Relaxed point defects in ThCeN2 (R-3m)

Each is one defect in a periodic cell, named by the atoms that it adds and removes. Nearby atoms may have rearranged, and its site needn't be the most stable one. Unless it was free, the lattice is the bulk crystal's, which may come from another functional.

O in place of one N atom (Ce14N27OTh14, net moment 12 μB), relaxed in r2SCAN:
56
Lattice="9.0963 -3.1511 0 -7.277 -6.3021 0 5.4578 5.2518 -11.8328" pbc="T T T"
N -1.811 -1.051 -11.827
N 1.823 -1.05 -11.829
N 3.638 2.1 -11.831
N 7.281 2.103 -11.831
N 10.925 2.107 -11.831
Th 0.008 -2.101 -10.319
Th 3.645 -2.094 -10.321
Th 7.28 -2.097 -10.324
Th 1.819 1.051 -10.321
Th 5.462 1.054 -10.324
Th 9.101 1.051 -10.323
Th 12.739 1.053 -10.322
N 1.84 -3.157 -8.885
N 5.463 -3.152 -8.893
N -0.01 -0.006 -8.885
N 3.641 0.02 -8.885
N 7.282 0.004 -8.903
N 10.924 0.004 -8.894
N 5.46 3.155 -8.893
Ce 0.004 -4.2 -7.358
Ce 3.626 -4.188 -7.37
Ce 7.299 -4.189 -7.369
Ce 1.824 -1.048 -7.355
Ce 5.463 -1.048 -7.359
Ce 9.1 -1.047 -7.359
Ce 3.642 2.083 -7.369
N 1.834 -5.248 -5.916
O 5.462 -5.249 -5.915
N -0.006 -2.099 -5.914
N 3.649 -2.106 -5.914
N 7.277 -2.107 -5.916
N 1.828 1.061 -5.914
N 5.457 1.061 -5.916
Ce 3.625 -6.31 -4.461
Ce -1.797 -3.16 -4.46
Ce 1.824 -3.147 -4.472
Ce 5.463 -3.128 -4.46
Ce 0.005 0.002 -4.471
Ce 3.642 0.003 -4.471
Ce 7.281 0.002 -4.474
N 1.839 -7.341 -2.946
N -3.635 -4.195 -2.936
N -0.012 -4.191 -2.945
N 3.646 -4.201 -2.936
N 7.278 -4.201 -2.936
N 5.464 -1.065 -2.945
N 1.823 -1.05 -2.927
Th -5.452 -5.25 -1.506
Th -1.816 -5.253 -1.508
Th 1.821 -5.246 -1.51
Th 5.462 -5.249 -1.508
Th 0.004 -2.097 -1.507
Th 3.643 -2.099 -1.506
Th 7.286 -2.097 -1.509
N 0.005 -6.297 -0.001
N 3.639 -6.297 -0.003
